Relaxed point defects in AgInHg2Se4 (I-42m)

Each is one defect in a periodic cell, named by the atoms that it adds and removes. Nearby atoms may have rearranged, and its site needn't be the most stable one. Unless it was free, the lattice is the bulk crystal's, which may come from another functional.

One Se vacancy (Ag6Hg12In6Se23, charge +2), relaxed in r2SCAN:
47
Lattice="3.0841 -9.2522 -6.0571 3.0841 9.2522 -6.0571 9.2522 -3.0841 6.0571" pbc="T T T"
Hg 6.118 -3.121 -9.235
Hg 9.598 -0.479 -8.653
Hg 5.7 3.399 -8.674
Se 4.614 -4.611 -7.534
Se 7.586 -1.618 -7.517
Se 4.563 1.417 -7.506
In 6.619 -5.729 -6.453
Ag 3.098 3.108 -6.084
Ag 9.209 -3.119 -6.039
Ag 3.13 -3.01 -6.045
In 6.202 0.023 -6.023
In 12.36 0.009 -5.99
In 6.183 6.179 -5.992
Se 13.79 -4.648 -4.587
Se 4.633 -1.475 -4.582
Se 10.769 -1.518 -4.621
Se 7.765 1.513 -4.609
Se 4.666 4.601 -4.591
Se 7.713 -4.634 -4.45
Hg 12.207 -3.107 -3.084
Hg 3.028 0.048 -3.075
Hg 6.284 3.059 -3.073
Hg 9.35 -6.267 -3.025
Hg 6.084 -3.003 -3.012
Hg 9.276 -0.009 -2.982
Se 10.778 -10.706 -1.485
Se 10.767 -4.641 -1.458
Se 7.716 -1.559 -1.477
Se 1.63 -1.547 -1.463
Se 4.657 1.54 -1.507
Se 10.804 1.577 -1.484
Se 7.719 4.644 -1.478
Se 7.746 -7.731 -1.446
Se 4.605 -4.607 -1.449
Ag 11.964 5.809 -0.405
Ag 6.171 -6.175 -0.02
In 9.238 -3.092 -0.024
Ag 6.225 0.023 -0.017
In 9.226 3.069 -0.038
Se 10.813 -7.658 1.449
Se 7.716 -4.623 1.433
Se 4.675 -1.533 1.449
Se 10.786 -1.546 1.405
Se 7.759 1.521 1.45
Hg 9.241 -6.096 3.036
Hg 6.232 -3.112 3.024
Hg 9.304 -0.049 2.98

One Se vacancy (Ag6Hg12In6Se23, charge -2), relaxed in r2SCAN:
47
Lattice="3.0841 -9.2522 -6.0571 3.0841 9.2522 -6.0571 9.2522 -3.0841 6.0571" pbc="T T T"
Hg 6.212 1.755 -10.158
Hg 6.308 -3.128 -8.774
Se 7.774 -1.196 -7.757
Se 4.703 1.629 -7.51
Se 4.769 -4.791 -7.275
Ag 9.159 -2.8 -6.222
In 6.147 0.009 -6.1
Ag 3.089 3.089 -6.055
Ag 3.061 -3.201 -5.882
In 6.406 -6.325 -5.811
Se 7.845 -4.481 -4.58
Se 4.729 -1.564 -4.558
Se 10.845 -1.535 -4.588
Se 7.743 1.527 -4.627
Se 4.617 4.689 -4.571
Se 13.788 -4.809 -4.41
Hg 6.079 -8.308 -3.921
Hg 6.223 3.118 -3.113
Hg 3.172 -0.029 -3.011
Hg 9.3 0.012 -3.033
Hg 9.205 -6.112 -2.887
Hg 12.4 -3.021 -2.895
Hg 6.165 -3.222 -2.843
Se 4.375 -4.699 -1.646
Se 7.619 -7.733 -1.505
Se 4.749 1.545 -1.497
Se 10.724 -10.747 -1.442
Se 7.771 -1.553 -1.429
Se 1.54 -1.497 -1.429
Se 10.761 1.617 -1.441
Se 7.683 4.647 -1.421
Se 10.84 -4.627 -1.349
Ag 6.064 -6.029 -0.135
In 9.221 -9.12 0.024
In 3.136 -3.1 -0.037
Ag 12.091 5.954 -0.01
In 9.271 -3.082 0.065
Ag 6.157 -0.078 0.11
In 9.175 3.064 0.055
Se 7.665 -4.587 1.482
Se 4.436 -1.496 1.536
Se 10.806 -1.544 1.53
Se 10.825 -7.879 1.635
Se 7.697 1.533 1.584
Hg 9.311 -6.168 2.945
Hg 6.081 -2.993 3.017
Hg 9.326 0.028 3.146

One Se vacancy (Ag6Hg12In6Se23, charge -1, atomic moments summing to 0.7 μB), relaxed in r2SCAN:
47
Lattice="3.0841 -9.2522 -6.0571 3.0841 9.2522 -6.0571 9.2522 -3.0841 6.0571" pbc="T T T"
Hg 6.199 1.918 -9.954
Hg 6.331 -3.138 -8.815
Se 7.797 -1.216 -7.756
Se 4.706 1.595 -7.556
Se 4.775 -4.778 -7.304
Ag 9.145 -2.866 -6.206
In 6.166 -0.019 -6.101
Ag 3.108 3.11 -6.071
Ag 15.187 -3.17 -6.005
Ag 3.078 -3.204 -5.902
In 6.346 -6.355 -5.827
Se 7.787 -4.537 -4.581
Se 4.719 -1.561 -4.567
Se 10.823 -1.536 -4.608
Se 7.726 1.535 -4.636
Se 4.647 4.675 -4.581
Se 13.842 -4.748 -4.41
Hg 5.881 -8.436 -3.872
Hg 9.267 0.009 -3.05
Hg 6.219 3.1 -3.081
Hg 3.158 -0.037 -3.009
Hg 9.208 -6.135 -2.918
Hg 12.307 -3.047 -2.907
Hg 6.15 -3.213 -2.837
Se 7.601 -7.751 -1.559
Se 4.373 -4.68 -1.62
Se 4.726 1.517 -1.462
Se 10.775 1.597 -1.464
Se 10.777 -10.703 -1.444
Se 10.825 -4.653 -1.354
Se 7.766 -1.556 -1.437
Se 1.529 -1.474 -1.396
Se 7.702 4.646 -1.423
Ag 6.08 -6.053 -0.156
In 9.195 -9.13 -0.006
In 3.154 -3.06 -0.012
In 9.241 3.096 0.045
In 9.271 -3.081 0.056
Ag 6.184 -0.086 0.121
Se 7.684 -4.607 1.476
Se 10.838 -1.549 1.494
Se 7.737 1.563 1.546
Se 10.835 -7.895 1.595
Se 4.462 -1.458 1.578
Hg 9.322 -6.166 2.993
Hg 6.132 -3.022 3.05
Hg 9.364 0.067 3.085

One In vacancy (Ag6Hg12In5Se24, charge -3), relaxed in r2SCAN:
47
Lattice="3.0841 -9.2522 -6.0571 3.0841 9.2522 -6.0571 9.2522 -3.0841 6.0571" pbc="T T T"
Ag 6.147 0.008 -11.997
Hg 6.439 -2.996 -8.979
Hg 9.137 -0.216 -8.973
Hg 5.98 2.979 -8.946
Se 4.67 -4.608 -7.531
Se 7.507 -1.333 -7.343
Se 4.815 1.354 -7.341
Ag 9.121 -2.994 -6.18
Ag 3.155 2.965 -6.181
In 6.162 -6.194 -6.06
In 12.31 0.005 -6.058
In 6.169 6.131 -6.06
Ag 3.183 -2.983 -5.958
Ag 9.193 2.985 -5.937
Se 4.819 -1.348 -4.79
Se 7.524 1.352 -4.805
Se 7.662 -4.623 -4.592
Se 10.779 -1.53 -4.609
Se 4.631 4.611 -4.602
Se 4.663 -7.67 -4.528
Se 13.842 -4.662 -4.499
Hg 9.121 0.178 -3.165
Hg 6.371 2.961 -3.172
Hg 5.922 -2.982 -3.147
Hg 3.234 -0.209 -3.129
Hg 9.23 -6.113 -3.016
Hg 12.363 3.054 -3.004
Hg 9.232 6.161 -3.022
Hg 12.432 -2.82 -2.935
Se 10.789 -10.771 -1.468
Se 7.714 -7.741 -1.498
Se 4.627 -4.633 -1.469
Se 10.81 -4.586 -1.483
Se 7.733 -1.587 -1.541
Se 10.76 1.536 -1.457
Se 4.592 1.588 -1.534
Se 7.693 4.606 -1.452
Se 1.556 -1.533 -1.441
Ag 6.193 0.026 -0.094
In 9.249 -3.067 -0.035
In 9.283 3.122 0.029
Se 10.811 -7.721 1.441
Se 4.619 -1.539 1.434
Se 7.73 -4.623 1.461
Se 10.796 -1.597 1.475
Se 7.727 1.565 1.462
Hg 9.331 0.014 3.018

One In vacancy (Ag6Hg12In5Se24, charge -2, atomic moments summing to 0.7 μB), relaxed in r2SCAN:
47
Lattice="3.0841 -9.2522 -6.0571 3.0841 9.2522 -6.0571 9.2522 -3.0841 6.0571" pbc="T T T"
Ag 6.149 0.011 -12.019
Hg 6.396 -3 -8.993
Hg 9.14 -0.19 -8.991
Hg 6.011 2.981 -8.973
Se 4.667 -4.6 -7.526
Se 4.79 1.38 -7.356
Se 7.529 -1.356 -7.347
In 6.171 -6.189 -6.066
Ag 9.143 -3.017 -6.134
In 12.319 0.007 -6.059
Ag 3.133 2.989 -6.13
In 6.173 6.139 -6.058
Ag 3.169 -2.981 -5.96
Ag 9.198 2.982 -5.951
Se 4.818 -1.352 -4.8
Se 7.533 1.363 -4.802
Se 7.66 -4.615 -4.586
Se 10.779 -1.523 -4.6
Se 4.643 4.613 -4.592
Se 4.663 -7.673 -4.537
Se 13.848 -4.658 -4.514
Hg 6.367 2.952 -3.157
Hg 5.908 -2.986 -3.142
Hg 3.236 -0.217 -3.128
Hg 9.104 0.174 -3.147
Hg 9.24 -6.125 -3.014
Hg 12.359 3.075 -3.005
Hg 9.248 6.167 -3.029
Hg 12.427 -2.874 -2.944
Se 10.796 -10.766 -1.472
Se 7.715 -7.737 -1.498
Se 4.625 -4.639 -1.462
Se 10.808 -4.589 -1.481
Se 7.729 -1.596 -1.543
Se 10.772 1.532 -1.465
Se 4.591 1.583 -1.533
Se 7.695 4.617 -1.461
Se 1.561 -1.529 -1.44
Ag 6.188 0.015 -0.104
In 9.248 -3.062 -0.027
In 9.272 3.108 0.024
Se 4.619 -1.533 1.443
Se 10.811 -7.72 1.451
Se 7.728 -4.624 1.454
Se 10.802 -1.597 1.482
Se 7.718 1.555 1.455
Hg 9.325 0.028 3.022

One interstitial Se atom (Ag6Hg12In6Se25, charge -2), relaxed in r2SCAN:
49
Lattice="3.0841 -9.2522 -6.0571 3.0841 9.2522 -6.0571 9.2522 -3.0841 6.0571" pbc="T T T"
Hg 5.741 3.122 -9.18
Hg 6.041 -2.925 -9.097
Se 4.592 -4.59 -7.533
Se 7.778 -1.573 -7.538
Se 4.589 1.498 -7.384
In 6.094 -6.166 -6.106
Ag 9.308 -3.253 -6.09
In 6.192 -0.101 -6.118
In 12.298 -0.072 -6.127
In 6.095 6.05 -6.039
Ag 3.188 2.481 -5.282
Se 4.597 -1.615 -4.731
Se 10.651 -1.462 -4.712
Se 7.659 1.56 -4.666
Se 4.49 -7.609 -4.635
Se 7.659 -4.704 -4.623
Se 4.555 4.601 -4.465
Se 13.803 -4.347 -4.429
Hg 6.019 -9.146 -3.12
Hg 9.384 -6.196 -3.128
Hg 5.854 -3.449 -3.122
Hg 6.247 3.215 -3.006
Hg 12.035 -2.802 -2.942
Hg 8.832 0.119 -2.907
Hg 3.768 -0.191 -2.652
Se 7.767 -7.76 -1.615
Se 7.097 -1.715 -1.618
Se 10.909 -10.707 -1.463
Se 4.384 -4.885 -1.454
Se 10.653 -4.557 -1.481
Se 1.816 -1.565 -1.539
Se 7.925 4.592 -1.469
Se 4.865 1.697 -1.249
Se 11.662 2.267 -1.026
Se 10.272 -0.443 -0.927
In 9.187 -2.7 -0.264
Ag 6.256 -6.239 -0.127
Ag 0.109 -0.167 -0.105
Ag 12.12 -6.216 -0.024
In 9.533 3.183 0.043
Ag 6.259 -0.101 0.264
Se 7.546 -4.319 1.146
Se 10.484 -7.629 1.449
Se 7.928 1.574 1.415
Se 4.471 -1.608 1.534
Se 10.77 -2.181 2.005
Hg 9.552 -0.06 2.777
Hg 8.726 -5.641 2.932
Hg 6.244 -2.881 3.086

One interstitial Ag atom (Ag7Hg12In6Se24, charge +1), relaxed in r2SCAN:
49
Lattice="3.0841 -9.2522 -6.0571 3.0841 9.2522 -6.0571 9.2522 -3.0841 6.0571" pbc="T T T"
Hg 6.207 -3.089 -9.109
Hg 6.173 3.015 -9.011
Se 4.696 -4.639 -7.527
Se 7.68 -1.504 -7.542
Se 4.574 1.574 -7.459
In 6.175 -6.197 -6.051
Ag 9.249 -3.02 -6.066
In 6.16 0.024 -6.084
In 12.336 -0.011 -6.063
In 6.164 6.154 -6.056
Ag 9.254 3.04 -6.037
Se 4.597 -1.513 -4.65
Se 4.64 -7.693 -4.581
Se 7.709 -4.62 -4.635
Se 13.895 -4.603 -4.573
Se 10.828 -1.541 -4.584
Se 7.656 1.538 -4.586
Se 4.603 4.619 -4.642
Hg 5.992 -3.209 -3.18
Hg 6.173 -9.313 -3.098
Hg 9.253 0.007 -3.123
Hg 6.14 3.132 -3.057
Hg 12.382 -3.066 -3.012
Hg 9.061 -6.066 -2.883
Hg 3.292 -0.093 -2.838
Se 7.731 -1.7 -1.565
Se 10.764 1.712 -1.559
Se 10.763 -10.791 -1.483
Se 7.675 -7.784 -1.461
Se 10.82 -4.652 -1.488
Se 7.677 4.675 -1.498
Se 4.617 -4.639 -1.441
Se 1.554 -1.53 -1.431
Se 4.712 1.574 -1.401
Ag 12.321 -12.293 0.016
Ag 12.338 -6.225 -0.021
In 9.259 -3.2 -0.005
Ag 6.359 -0.012 0.013
Ag 9.258 -0.002 -0.007
Ag 12.144 0.029 0.016
In 9.238 3.225 -0.012
Se 4.645 -1.54 1.393
Se 10.837 -7.795 1.455
Se 7.692 -4.649 1.477
Se 10.783 -1.698 1.56
Se 7.739 1.7 1.552
Hg 9.455 -6.066 2.87
Hg 6.139 -3.059 3.003
Hg 9.27 0.005 3.12

One interstitial Hg atom (Ag6Hg13In6Se24, charge +2), loosely relaxed in r2SCAN:
49
Lattice="3.0841 -9.2522 -6.0571 3.0841 9.2522 -6.0571 9.2522 -3.0841 6.0571" pbc="T T T"
Hg 6.352 -2.843 -9.456
Hg 9.244 -0.129 -9.082
Hg 6.197 3.022 -9.049
Se 4.985 -4.564 -7.495
Se 7.626 -1.556 -7.528
Se 4.584 1.585 -7.523
Ag 3.189 -3.255 -6.058
Ag 9.274 -3.044 -6.107
In 6.114 0.041 -6.098
Ag 9.173 3.112 -6.096
In 12.227 -0.022 -5.96
In 6.365 -6.172 -5.915
Se 13.852 -4.502 -4.7
Se 4.623 4.619 -4.732
Se 4.724 -7.683 -4.575
Se 4.606 -1.517 -4.635
Se 7.658 1.546 -4.64
Se 7.868 -4.603 -4.52
Se 10.714 -1.538 -4.53
Hg 6.172 -3.069 -3.132
Hg 6.195 3.165 -3.119
Hg 12.342 -3.03 -3.047
Hg 9.169 0.059 -3.039
Hg 9.084 -6.091 -2.685
Hg 3.413 -0.164 -2.727
Se 7.715 4.822 -1.67
Hg 12.426 -9.332 -1.581
Se 10.752 1.656 -1.57
Se 10.499 -10.884 -1.504
Se 10.955 -4.712 -1.485
Se 4.63 -4.572 -1.547
Se 7.765 -1.611 -1.498
Se 1.518 -1.48 -1.473
Se 4.757 1.641 -1.454
Se 7.621 -7.807 -1.426
In 9.277 3.334 -0.242
In 9.346 -3.187 -0.149
In 3.073 -3.079 -0.105
Ag 12.349 -12.136 -0.04
Ag 6.356 0.032 -0.029
Ag 12.149 0.04 -0.043
Se 7.834 -4.716 1.324
Se 4.592 -1.461 1.297
Se 7.632 1.95 1.309
Se 10.811 -7.798 1.44
Se 10.882 -1.761 1.439
Hg 9.241 0.098 1.449
Hg 6.09 -3.222 2.514
Hg 9.392 -6.163 2.979

One interstitial In atom (Ag6Hg12In7Se24, charge +3), relaxed in r2SCAN:
49
Lattice="3.0841 -9.2522 -6.0571 3.0841 9.2522 -6.0571 9.2522 -3.0841 6.0571" pbc="T T T"
Hg 6.245 -3.037 -9.175
Hg 9.217 -0.105 -9.202
Hg 6.239 2.967 -8.939
Se 4.793 -4.56 -7.493
Se 7.666 -1.497 -7.54
Se 4.564 1.573 -7.457
Ag 9.23 -2.972 -6.073
In 6.151 0.03 -6.098
In 12.339 -0.04 -6.055
Ag 9.297 2.971 -6.058
Ag 3.08 -9.173 -6.048
In 6.194 -6.18 -6.001
Se 4.52 -1.459 -4.672
Se 4.597 4.641 -4.674
Se 4.644 -7.69 -4.587
Se 7.727 -4.568 -4.606
Se 13.912 -4.545 -4.57
Se 10.872 -1.607 -4.581
Se 7.583 1.607 -4.609
Hg 9.254 0.034 -3.439
Hg 5.813 -3.271 -3.32
Hg 6.116 3.218 -3.049
Hg 12.392 -3.105 -2.943
Hg 8.883 -6.019 -2.772
Hg 3.434 -0.151 -2.682
Se 10.711 -10.856 -1.493
Se 7.655 -7.873 -1.474
Se 10.828 -4.755 -1.511
Se 7.86 -1.639 -1.517
Se 10.629 1.66 -1.523
Se 7.651 4.747 -1.516
Se 4.67 -4.641 -1.423
Se 1.539 -1.507 -1.449
Se 4.745 1.645 -1.386
Ag 12.316 -6.294 0.015
In 9.264 -3.348 -0.007
In 3.079 -3.101 -0.042
Ag 6.287 0.02 0.027
In 9.248 0.008 0.009
Ag 12.205 0.029 0.009
In 9.228 3.38 -0.02
Se 4.633 -1.545 1.359
Se 10.873 -7.891 1.48
Se 7.692 -4.741 1.508
Se 10.644 -1.634 1.517
Se 7.879 1.656 1.528
Hg 9.625 -6.04 2.758
Hg 6.117 -3.076 2.915
Hg 9.288 0.032 3.48

One interstitial In atom (Ag6Hg12In7Se24, charge +2, atomic moments summing to 0.7 μB), loosely relaxed in r2SCAN:
49
Lattice="3.0841 -9.2522 -6.0571 3.0841 9.2522 -6.0571 9.2522 -3.0841 6.0571" pbc="T T T"
Ag 6.161 -0.122 -11.982
Hg 6.135 3.096 -9.034
Hg 6.992 -3.072 -8.877
Se 4.684 -4.699 -7.613
Se 4.488 1.623 -7.515
Se 7.763 -1.216 -7.399
In 6.183 -6.209 -6.031
In 5.989 0.135 -5.998
In 12.268 0.078 -6.013
Ag 9.148 -2.974 -5.942
Se 4.699 4.594 -4.68
Se 4.563 -7.668 -4.601
Se 13.777 -4.805 -4.606
Se 7.723 -4.69 -4.596
Se 4.662 -1.622 -4.636
Se 10.821 -1.517 -4.556
Se 7.709 1.522 -4.621
Hg 6.254 -9.11 -3.136
Hg 12.356 -3.131 -3.067
Hg 9.345 -6.173 -3.018
Hg 6.225 -3.145 -3.034
Hg 3.212 -0.183 -2.998
Hg 9.226 -0.065 -3.029
Hg 6.175 2.894 -3.016
Se 7.43 4.898 -1.716
Se 10.581 1.747 -1.553
Se 7.74 -7.659 -1.487
Se 4.614 -4.607 -1.483
Se 10.823 -4.607 -1.457
Se 7.715 -1.581 -1.466
Se 1.509 -1.539 -1.476
Se 4.599 1.5 -1.443
Se 10.539 -11.009 -1.278
In 8.945 3.458 -0.302
Ag 12.377 -6.232 -0.083
In 3.114 -3.027 -0.08
Ag 12.147 0.1 -0.061
Ag 6.164 -6.146 -0.003
In 9.236 -3.123 -0.029
Ag 6.345 0.092 0.009
Se 4.601 -1.431 1.347
Se 10.824 -7.719 1.434
Se 7.874 1.697 1.391
Se 7.75 -4.647 1.462
Se 10.825 -1.655 1.507
In 10.625 1.649 1.744
Hg 6.141 -3.044 2.749
Hg 9.326 -6.231 3.01
Hg 9.401 -0.785 3.528

Se in place of one Ag atom (Ag5Hg12In6Se25, charge +3), loosely relaxed in r2SCAN:
48
Lattice="3.0841 -9.2522 -6.0571 3.0841 9.2522 -6.0571 9.2522 -3.0841 6.0571" pbc="T T T"
Hg 6.373 -3.221 -8.992
Hg 9.451 -0.31 -8.86
Hg 5.876 3.263 -8.898
Se 4.593 -4.579 -7.532
Se 4.602 1.492 -7.488
Se 7.649 -1.533 -7.439
In 6.075 -6.211 -6.154
Ag 9.234 3.07 -6.07
Ag 9.12 -3.182 -5.976
In 6.141 0.023 -5.972
In 12.307 0.035 -6.029
In 6.236 6.132 -5.973
Se 10.733 -1.52 -4.668
Se 4.439 -7.888 -4.639
Se 7.54 -4.751 -4.573
Se 13.985 -4.544 -4.582
Se 4.616 -1.541 -4.557
Se 7.697 1.558 -4.578
Se 4.659 4.582 -4.608
Hg 12.19 3.017 -3.157
Hg 9.231 -6.159 -3.074
Hg 9.24 6.093 -3.051
Hg 6.18 -3.058 -3.005
Hg 12.194 -2.903 -3.008
Hg 9.231 0.016 -3.034
Hg 3.169 0.06 -3.02
Hg 6.196 3.065 -2.98
Se 10.776 -10.667 -1.552
Se 7.718 -7.71 -1.491
Se 4.601 -4.621 -1.486
Se 10.787 -4.613 -1.55
Se 1.595 -1.636 -1.487
Se 7.729 -1.541 -1.478
Se 10.817 1.532 -1.472
Se 4.63 1.542 -1.413
Se 7.697 4.672 -1.443
In 9.27 -3.086 -0.065
In 9.305 3.138 -0.109
Ag 12.337 -6.055 -0.032
Se 0.023 -0.001 -0.034
Ag 12.314 -0.034 0.023
Ag 6.302 0.066 0.022
Se 10.803 -7.661 1.401
Se 7.714 -4.59 1.4
Se 4.703 -1.522 1.433
Se 10.803 -1.618 1.454
Se 7.816 1.663 1.454
Hg 9.424 0.09 2.863

Se in place of one Ag atom (Ag5Hg12In6Se25, charge +1), loosely relaxed in r2SCAN:
48
Lattice="3.0841 -9.2522 -6.0571 3.0841 9.2522 -6.0571 9.2522 -3.0841 6.0571" pbc="T T T"
Hg 6.302 -3.14 -9.169
Hg 9.353 -0.15 -9.05
Se 4.654 -4.567 -7.559
Se 7.64 -1.499 -7.558
Se 4.621 1.556 -7.549
In 6.183 -6.155 -6.164
Ag 9.181 -3.033 -6.072
In 6.131 0.039 -6.068
In 12.243 0.112 -6.015
Ag 9.286 3.109 -5.971
Se 14.821 -2.481 -5.697
Se 4.686 4.586 -4.656
Se 4.653 -7.637 -4.602
Se 7.7 -4.676 -4.641
Se 13.751 -4.702 -4.564
Se 4.664 -1.569 -4.632
Se 10.782 -1.528 -4.624
Se 7.699 1.516 -4.603
Hg 9.261 -6.164 -3.058
Hg 6.218 -3.099 -3.068
Hg 9.203 5.923 -3.117
Hg 3.071 -6.109 -2.992
Hg 12.279 -3.034 -2.996
Hg 3.106 -0.221 -2.955
Hg 9.239 -0.027 -3.04
Hg 6.169 3.035 -3.036
Se 10.698 -10.621 -1.528
Se 7.656 -7.671 -1.51
Se 4.704 -4.644 -1.477
Se 10.75 -4.614 -1.48
Se 7.706 -1.556 -1.468
Se 4.598 1.518 -1.509
Se 10.774 1.538 -1.503
Se 7.661 4.606 -1.436
Se 1.578 -1.531 -1.28
In 9.208 3.017 -0.064
Ag 12.305 -6.148 -0.017
In 3.168 -3.13 -0.038
In 9.222 -3.088 -0.013
Ag 6.168 0.027 -0.018
Ag 12.286 -0.012 0
Se 10.784 -7.697 1.468
Se 7.842 -4.683 1.523
Se 10.872 -1.691 1.457
Se 4.696 -1.601 1.469
Se 7.736 1.508 1.488
Hg 9.546 0.066 2.832
Hg 9.438 -6.167 3.196

Se in place of one In atom (Ag6Hg12In5Se25, charge +1), relaxed in r2SCAN:
48
Lattice="3.0841 -9.2522 -6.0571 3.0841 9.2522 -6.0571 9.2522 -3.0841 6.0571" pbc="T T T"
Hg 6.13 -3.118 -9.1
Se 4.635 -4.651 -7.509
Se 7.705 -1.56 -7.491
Se 4.642 1.579 -7.512
In 6.166 -6.192 -6.063
Se 6.161 -0.008 -6.1
Ag 9.229 3.088 -6.063
Ag 9.302 -3.094 -6.045
Se 4.637 -7.723 -4.592
Se 7.704 -4.653 -4.618
Se 13.872 -4.625 -4.584
Se 4.657 -1.535 -4.622
Se 10.825 -1.52 -4.581
Se 7.658 1.5 -4.64
Se 4.647 4.653 -4.598
Hg 3.139 -6.143 -3.058
Hg 3.062 0.028 -3.051
Hg 6.193 -9.235 -3.018
Hg 9.247 -6.177 -3.034
Hg 6.229 -3.104 -3.03
Hg 12.319 -3.103 -3.011
Hg 9.271 -0.023 -3.006
Hg 6.127 3.084 -3.012
Se 10.787 -10.783 -1.463
Se 4.613 -4.58 -1.477
Se 10.764 -4.615 -1.461
Se 1.563 -1.543 -1.489
Se 7.696 -1.53 -1.459
Se 4.615 1.526 -1.469
Se 10.774 1.569 -1.476
Se 7.727 4.594 -1.488
Se 7.723 -7.719 -1.448
In 9.269 -9.25 -0.004
Ag 12.322 -6.172 0.014
In 3.081 -3.061 -0.011
In 9.226 -3.088 -0.009
Ag 12.317 0.016 0.016
In 9.249 3.086 0.014
Ag 6.149 -0.004 0.051
Se 10.757 -1.554 1.449
Se 10.781 -7.724 1.483
Se 7.702 -4.621 1.459
Se 4.599 -1.567 1.494
Se 7.723 1.555 1.47
Hg 9.248 -6.153 3.026
Hg 6.188 -3.086 3.042
Hg 9.248 0.003 3.034
Ag 9.255 -3.094 6.045

Ag in place of one Se atom (Ag7Hg12In6Se23, charge +1), relaxed in r2SCAN:
48
Lattice="3.0841 -9.2522 -6.0571 3.0841 9.2522 -6.0571 9.2522 -3.0841 6.0571" pbc="T T T"
Ag 6.274 0.407 -9.458
Hg 6.398 -3.297 -8.704
Hg 5.804 3.412 -8.75
Se 7.768 -1.224 -7.768
Se 4.581 1.401 -7.557
Se 4.74 -4.854 -7.348
Ag 9.203 -2.951 -6.253
Ag 3.226 -3.117 -6.062
Ag 3.098 3.147 -6.051
In 6.231 -0.03 -5.996
In 6.308 -6.387 -5.882
Se 7.819 -4.62 -4.658
Se 10.731 -1.444 -4.669
Se 4.701 -1.549 -4.556
Se 7.748 1.567 -4.613
Se 4.669 4.653 -4.575
Se 13.869 -4.803 -4.366
Hg 5.926 -8.457 -3.997
Hg 12.037 -3.163 -3.221
Hg 6.274 -3.15 -3.062
Hg 3.163 0.016 -2.971
Hg 9.203 0.042 -2.958
Hg 6.196 3.079 -3.034
Hg 9.216 -6.197 -2.932
Se 7.648 -7.855 -1.633
Se 10.817 1.592 -1.487
Se 7.756 4.634 -1.467
Se 10.877 -10.744 -1.432
Se 10.834 -4.673 -1.422
Se 4.647 -4.604 -1.432
Se 1.596 -1.55 -1.447
Se 7.757 -1.59 -1.443
Se 4.764 1.479 -1.433
In 9.232 -9.217 -0.084
Ag 6.305 -6.241 -0.079
Ag 12.03 5.828 -0.105
In 9.315 -3.096 0.009
In 9.262 3.084 -0.003
In 3.156 -3.022 0.078
Ag 6.242 -0.111 0.159
Se 10.772 -7.677 1.413
Se 7.687 -4.558 1.441
Se 10.885 -1.586 1.453
Se 7.781 1.567 1.518
Se 4.521 -1.461 1.614
Hg 9.219 -6.075 2.989
Hg 9.37 0.005 2.974
Hg 6.189 -2.996 3.066

Ag in place of one Se atom (Ag7Hg12In6Se23, charge +3), loosely relaxed in r2SCAN:
48
Lattice="3.0841 -9.2522 -6.0571 3.0841 9.2522 -6.0571 9.2522 -3.0841 6.0571" pbc="T T T"
Hg 6.041 -3.369 -9.353
Ag 6.102 -0.077 -9.236
Hg 9.61 -0.421 -8.596
Hg 5.748 3.445 -8.643
Se 7.55 -1.601 -7.556
Se 4.601 1.387 -7.574
Se 4.621 -4.646 -7.499
In 6.668 -5.723 -6.447
Ag 9.285 -3.135 -6.067
Ag 3.22 -2.99 -6.026
In 6.214 0.034 -5.927
Se 10.761 -1.417 -4.707
Se 4.733 4.583 -4.658
Se 7.821 1.568 -4.648
Se 13.628 -4.739 -4.506
Se 7.737 -4.554 -4.471
Se 4.612 -1.422 -4.519
Hg 9.362 -6.237 -3.128
Hg 11.862 -3.078 -3.087
Hg 6.32 3.05 -3.081
Hg 6.082 -2.967 -2.993
Hg 9.25 0.023 -2.982
Hg 2.984 0.12 -3.003
Se 10.857 1.607 -1.579
Se 7.816 -7.688 -1.466
Se 7.74 -1.535 -1.48
Se 4.706 1.556 -1.507
Se 7.752 4.673 -1.539
Se 10.866 -10.732 -1.439
Se 10.757 -4.692 -1.406
Se 4.636 -4.562 -1.419
Se 1.587 -1.466 -1.394
In 9.213 3.019 -0.173
Ag 6.255 -6.13 -0.061
Ag 12.355 0.087 -0.086
Ag 11.938 5.803 -0.147
In 9.37 -9.189 0.031
In 9.255 -3.061 -0.019
Ag 6.25 0.032 0.004
In 3.126 -2.997 0.052
Se 7.735 -4.572 1.443
Se 10.849 -1.513 1.355
Se 7.818 1.523 1.434
Se 10.878 -7.623 1.463
Se 4.673 -1.469 1.479
Hg 9.322 -6.014 2.993
Hg 6.273 -3.019 3.006
Hg 9.34 -0.088 2.971

Ag in place of one Se atom (Ag7Hg12In6Se23, charge -1), relaxed in r2SCAN:
48
Lattice="3.0841 -9.2522 -6.0571 3.0841 9.2522 -6.0571 9.2522 -3.0841 6.0571" pbc="T T T"
Ag 7.061 -0.039 -9.487
Hg 6.216 -3.287 -8.788
Se 7.695 -1.472 -7.491
Se 4.736 1.6 -7.496
Se 4.64 -4.825 -7.285
Ag 9.425 -3.001 -6.095
Ag 15.219 -3.012 -5.964
In 6.078 -0.035 -5.992
Ag 3.132 3.046 -6.026
In 6.429 -6.211 -5.93
Ag 3.075 -3.081 -5.946
Se 7.777 1.49 -4.665
Se 7.791 -4.407 -4.568
Se 10.885 -1.478 -4.556
Se 4.621 4.68 -4.571
Se 4.643 -1.557 -4.459
Se 13.838 -4.786 -4.429
Hg 2.938 -6.94 -4.196
Hg 6.491 -8.211 -4.096
Hg 6.261 3.083 -3.196
Hg 9.247 -0.017 -3.003
Hg 9.17 -6.035 -2.921
Hg 12.423 -3.023 -2.904
Hg 3.105 0.006 -2.934
Hg 12.334 3.135 -2.928
Hg 6.13 -3.19 -2.769
Se 4.317 -4.697 -1.657
Se 4.768 1.592 -1.551
Se 10.686 -10.717 -1.479
Se 7.585 -7.673 -1.535
Se 7.752 4.582 -1.491
Se 10.82 -4.581 -1.397
Se 7.725 -1.523 -1.381
Se 10.776 1.547 -1.414
Se 1.487 -1.437 -1.333
Ag 6.016 -5.993 -0.144
In 9.158 -9.095 -0.05
In 3.116 -3.081 -0.029
In 9.221 3.058 0.047
In 9.266 -3.066 0.056
Ag 6.071 -0.03 0.147
Se 7.71 -4.648 1.444
Se 10.747 -7.736 1.526
Se 10.793 -1.543 1.527
Se 4.466 -1.562 1.583
Se 7.663 1.595 1.555
Hg 6.175 -3.086 2.99
Hg 9.248 0.025 3.035
